Relaxed surfaces of RbBa2Si3Al5O16 (P1)

Miller indices refer to the conventional cell with roughly a = 10.2 Å, b = 9.0 Å, c = 5.2 Å, alpha = 90.0°, beta = 104.5°, gamma = 63.8°. A slab's termination, or an adsorbate's site, needn't be the most stable one. Unless it was free, the lattice is the bulk crystal's, which may come from another functional.

A (100) slab (10 Al, 4 Ba, 32 O, 2 Rb and 6 Si atoms), relaxed in r2SCAN with the first 27 atoms held:
54
Lattice="5.1982 0 0 -0.0195 8.9935 0 0 0 31.8513" pbc="T T F"
Si 5.118 5.646 12.263
Al 2.629 1.313 12.395
O 4.158 6.914 12.616
O 4.516 4.301 12.924
O 1.395 5.929 12.883
O 1.91 8.767 12.897
O 4.285 1.356 12.95
O 1.701 2.585 13.137
Al 2.547 7.2 13.238
Al 0.003 2.755 13.402
Ba 0.008 8.784 14.936
Ba 2.576 4.23 15.002
O 2.763 7.104 14.973
O 5.027 2.825 15.149
Al 2.627 7.227 16.703
Al 5.18 2.772 16.871
O 0.944 6.943 17.083
O 3.158 8.852 17.062
O 1.121 1.496 17.217
O 0.591 4.346 17.329
O 3.675 5.953 17.276
O 3.557 2.469 17.435
Si 2.611 1.193 17.789
Si 0.016 5.81 17.8
O 2.6 1.022 19.399
O 0.042 5.868 19.398
Rb 2.62 4.316 19.473
O 0.554 4.39 8.29
O 3.566 2.473 8.406
Al 0.006 2.809 8.362
O 1.091 1.536 8.488
O 3.734 6.054 8.511
Al 2.613 7.286 8.484
O 3.123 8.881 8.503
O 0.978 6.97 8.662
Si 2.607 1.336 9.033
Si 0.022 5.713 9.033
O 2.617 1.322 10.627
O 0.019 5.518 10.631
Rb 0.004 8.815 10.787
Si 2.463 1.206 21.025
O 1.456 2.468 21.21
Al -0.003 5.88 21.18
O 1.689 5.918 21.62
O 3.899 1.555 21.681
O 4.515 4.339 21.714
O 1.869 8.843 21.669
O 4.266 7.16 21.904
Al 5.133 2.743 22.077
Al 2.562 7.307 22.265
Ba 2.395 4.303 23.511
O 0.386 2.58 23.745
Ba 0.082 8.812 23.726
O 2.229 7.316 23.969

A (100) slab (10 Al, 4 Ba, 32 O, 2 Rb and 6 Si atoms), relaxed in r2SCAN with the first 27 atoms held:
54
Lattice="5.1982 0 0 -0.0195 8.9935 0 0 0 31.8705" pbc="T T F"
O 2.648 1.359 12.412
O -0.011 5.506 12.413
Rb 0.009 8.8 12.487
Si 5.118 5.646 14.029
Al 2.629 1.313 14.161
O 4.158 6.914 14.382
O 1.395 5.929 14.649
O 4.285 1.356 14.717
O 4.516 4.301 14.691
O 1.91 8.767 14.664
O 1.701 2.585 14.903
Al 2.547 7.2 15.004
Al 0.003 2.755 15.168
O 2.763 7.104 16.74
Ba 0.008 8.784 16.703
Ba 2.576 4.23 16.768
O 5.027 2.825 16.915
Al 2.627 7.227 18.469
Al 5.18 2.772 18.637
O 0.944 6.943 18.85
O 3.158 8.852 18.828
O 1.121 1.496 18.983
O 3.675 5.953 19.042
O 0.591 4.346 19.096
O 3.557 2.469 19.201
Si 2.611 1.193 19.556
Si 0.016 5.81 19.566
O 0.279 2.604 7.972
O 2.278 7.179 8.076
Ba 2.457 4.343 8.258
Ba 0.152 8.825 8.302
Al -0.001 2.757 9.674
Al 2.546 7.276 9.789
O 3.496 2.499 10.083
O 0.531 4.392 10.071
O 3.695 6.032 10.23
O 3.121 8.898 10.206
O 1.027 1.483 10.339
O 0.931 7.002 10.451
Si 2.59 1.342 10.824
Si 5.18 5.727 10.831
O 2.545 0.992 21.143
O 0.06 5.925 21.147
Rb 2.676 4.275 21.363
Si 2.665 1.079 22.784
Al 0.167 5.813 22.934
O 4.201 1.382 23.136
O 1.739 2.321 23.241
O 4.757 4.203 23.2
Al 0.087 2.643 23.346
O 1.833 5.873 23.351
O 2.127 8.732 23.46
Al 2.806 7.194 23.643
O 4.455 7.018 23.738

A (011) slab (15 Al, 6 Ba, 48 O, 3 Rb and 9 Si atoms), relaxed in r2SCAN with the first 27 atoms held:
81
Lattice="10.1754 0 0 -4.8728 8.9436 0 0 0 28.051" pbc="T T F"
O -1.226 6.7 12.446
Al 7.855 1.107 12.498
O 6.265 1.828 12.635
Al 4.866 2.86 12.578
Al 0.202 5.682 12.563
Al -2.77 7.472 12.55
O -1.173 2.375 12.734
O 1.469 6.884 12.747
O 3.543 1.752 12.844
O 6.253 6.208 12.895
O 2.978 8.826 13.749
O 5.137 4.024 13.852
O -0.081 4.688 13.947
O 3.788 6.33 13.935
Si 2.476 7.289 13.943
O -2.627 8.616 13.867
Si 5.245 5.633 14.031
Si 2.634 1.25 14.103
Al -0.242 2.963 14.112
O 1.278 2.096 14.154
O 1.69 7.18 15.36
O 3.512 1.327 15.475
O 5.87 5.993 15.49
Ba -1.185 6.487 15.527
Ba 6.41 2.006 15.592
O -1.126 2.564 15.566
Rb 5.17 8.811 15.605
O 4.814 0.066 7.685
O 7.699 0.013 8.208
O 0.313 4.391 8.24
Al 1.317 8.197 8.239
Al 3.374 0.678 8.298
O 4.75 4.19 8.361
O -2.906 8.696 8.39
Al -0.927 3.334 8.568
O 7.617 3.755 8.71
Al 6.294 4.779 8.65
O -0.68 1.746 9.101
O 3.473 2.044 9.283
O 6.687 6.272 9.308
O 1.061 6.96 9.341
Si 8.682 0.382 9.446
Si 3.898 3.6 9.624
Al 1.062 5.219 9.591
Si -3.651 7.86 9.57
O 4.943 8.175 9.606
O 2.608 4.475 9.903
O 7.829 0.52 10.817
O 4.895 3.537 10.926
O 0.111 4.836 11.022
O -2.944 8.251 10.975
Rb 1.23 2.156 11.225
Ba 0.149 8.722 11.415
Ba 7.684 4.297 11.674
O 7.606 4.458 16.942
O 7.729 0.199 17.047
O 4.756 3.905 17.046
Al 5.978 5.147 17.027
Al 1.697 7.864 17
Al 3.512 0.628 17.128
Al -1.127 3.392 17.126
O 0.041 8.496 17.064
O 0.224 4.515 17.218
O -2.729 8.486 17.282
O 1.766 6.534 18.083
O 6.03 6.39 18.209
O 3.814 1.82 18.337
O 8.677 2.415 18.496
Si 4.04 3.441 18.491
Si 1.164 5.055 18.471
Si -3.59 7.904 18.604
Al 8.47 0.653 18.669
O 2.524 4.128 18.661
O 5.233 8.802 18.753
O 5.058 3.909 19.633
O 0.211 5.314 19.747
O 7.335 0.021 19.809
Ba -2.516 4.683 19.821
O -2.57 7.624 19.815
Ba 0.161 8.12 19.925
Rb 3.848 6.505 20.174

A (11-1) slab (15 Al, 6 Ba, 48 O, 3 Rb and 9 Si atoms), relaxed in r2SCAN with the first 27 atoms held:
81
Lattice="10.1692 0 0 -4.8857 8.9323 0 0 0 28.1446" pbc="T T F"
Ba 6.326 1.996 12.457
O -0.203 3.462 12.488
Rb 2.527 4.355 12.455
Ba -1.109 6.489 12.464
O 2.098 8.376 12.519
O 2.844 0.459 12.562
O 5.409 4.91 12.55
Si 2.597 1.164 14.004
Si -0.214 2.749 13.952
Si 5.286 5.731 13.956
O 3.943 6.599 13.951
Al 2.411 7.447 13.958
O 8.639 1.823 14.102
O 1.133 1.851 14.081
O 1.122 6.254 14.119
O 3.705 2.341 14.187
O -3.531 6.61 14.195
O -0.248 3.909 15.089
O 2.778 0.042 15.161
O 5.192 4.647 15.185
O 6.204 2.074 15.283
Al 4.737 2.977 15.443
O 2.374 8.474 15.372
Al 7.721 1.208 15.467
Al 0.3 5.532 15.454
Al -2.649 7.351 15.511
O -1.181 6.436 15.69
Rb 1.202 2.06 7.863
Ba -1.997 4.635 8.105
O 0.242 5.99 8.128
Ba -0.351 8.47 8.101
O 8.549 1.751 8.248
O -2.938 7.195 8.199
O 4.104 2.221 8.349
O 5.082 8.629 9.327
Si 8.606 0.679 9.425
O 2.651 4.3 9.355
Al 1.093 5.174 9.421
Si 3.988 3.355 9.468
Si -3.611 7.908 9.476
O 2.431 8.599 9.576
O -0.065 3.872 9.736
O 5.315 4.32 9.687
O 2.28 0.233 9.827
O -3.585 6.82 10.734
Al 3.432 0.834 10.946
O 8.608 1.545 10.869
O 3.899 2.518 10.946
Al 6.175 5.135 10.945
O 1.124 6.231 10.87
Al 1.538 7.924 10.905
O -0.042 8.738 10.858
Al -1.043 3.207 10.955
O 7.706 4.269 11.194
Ba 7.595 4.323 16.271
Ba 0.172 8.815 16.604
Rb 3.598 6.25 16.801
O -3.444 6.97 17.03
O 4.175 2.667 17.072
O 1.005 5.52 17.059
O 8.131 1.521 17.234
O -0.602 3.848 18.326
O 4.801 8.163 18.285
O 1.973 3.385 18.36
Si 0.839 4.548 18.358
Si 3.549 3.077 18.512
Si -3.889 7.603 18.465
Al 8.309 0.205 18.566
O 1.992 8.121 18.61
Al 8.377 2.679 18.772
O 6.95 3.662 18.806
O -2.832 8.733 18.921
O 4.236 4.434 19.089
Al 5.864 4.797 19.351
O 3.831 1.872 19.558
O 6.289 6.408 19.574
Al 0.992 7.206 19.626
O 1.034 5.517 19.655
Al 3.409 0.261 19.783
O 8.496 1.36 19.823
O -0.339 8.049 20.233

A (120) slab (15 Al, 6 Ba, 48 O, 3 Rb and 9 Si atoms), relaxed in r2SCAN with the first 27 atoms held:
81
Lattice="5.1982 0 0 -0.0049 17.5053 0 0 0 27.9845" pbc="T T F"
Ba 2.59 13.184 12.447
Ba 2.634 4.497 12.504
O 4.536 6.536 12.49
Rb 2.635 8.713 12.526
O 4.531 15.262 12.52
O 0.586 2.371 12.569
O 0.606 10.857 12.559
O 0.009 0.033 13.729
Si 0.019 1.642 13.902
Si 5.132 15.921 13.866
Al 0.037 7.036 14.029
Si 0.03 10.384 14.023
O 1.694 6.481 14.072
O 0.057 8.786 14.078
O 1.409 15.301 14.149
O 3.727 2.214 14.206
O 3.689 10.908 14.166
O 4.173 15.567 15.134
O 0.965 1.995 15.179
O 0.959 11.099 15.157
O 4.308 6.293 15.301
O 2.777 13.209 15.32
Al 2.642 11.479 15.441
Al 2.561 14.944 15.419
Al 2.588 2.558 15.482
O 2.435 4.281 15.538
Al 2.609 6.028 15.471
Ba 4.312 4.699 8.021
Ba 0.789 13.017 8.034
O 1.864 15.123 8.034
Rb 0.057 17.387 7.957
O 2.107 6.165 8.187
O 3.042 11.366 8.221
O 3.334 2.452 8.351
O 2.496 8.77 9.202
O 2.683 0.048 9.437
Si 2.538 7.141 9.379
Si 2.578 10.418 9.404
Al 2.628 15.755 9.452
Si 2.652 1.663 9.585
O 4.305 15.27 9.596
O 4.111 6.769 9.713
O 1.073 2.085 9.763
O 1.049 10.869 9.799
O 1.673 6.741 10.761
O 3.483 10.675 10.791
O 3.471 2.196 10.949
Al 5.152 2.686 10.911
O 5.142 4.445 10.856
Al 0.011 6.201 10.914
Al 0.031 14.77 10.927
O 1.747 15.045 10.872
Al 5.098 11.3 10.985
O 5.032 13.026 11.179
Ba 5.079 4.205 16.396
Ba 5.181 13.31 16.46
Rb 0.388 17.365 16.928
O 3.218 2.084 17.052
O 3.218 11.273 17.094
O 2.096 15.23 17.072
O 2.168 6.409 17.222
O 3.282 8.778 17.8
Si 3.196 7.259 18.291
Si 2.926 10.272 18.331
O 4.641 6.588 18.355
O 3.368 17.406 18.501
Si 3.054 1.461 18.559
O 4.461 14.822 18.632
Al 2.938 15.698 18.565
Al 1.035 6.112 18.76
O 1.382 10.341 18.789
O 0.874 4.414 19.031
O 1.534 1.64 19.094
O 4.043 2.332 19.52
Al 0.442 2.855 19.455
O 2.253 7.021 19.591
O 3.861 10.638 19.598
Al 0.239 11.225 19.645
Al 0.528 14.43 19.701
O 1.871 15.402 19.892
O 0.564 12.791 20.12
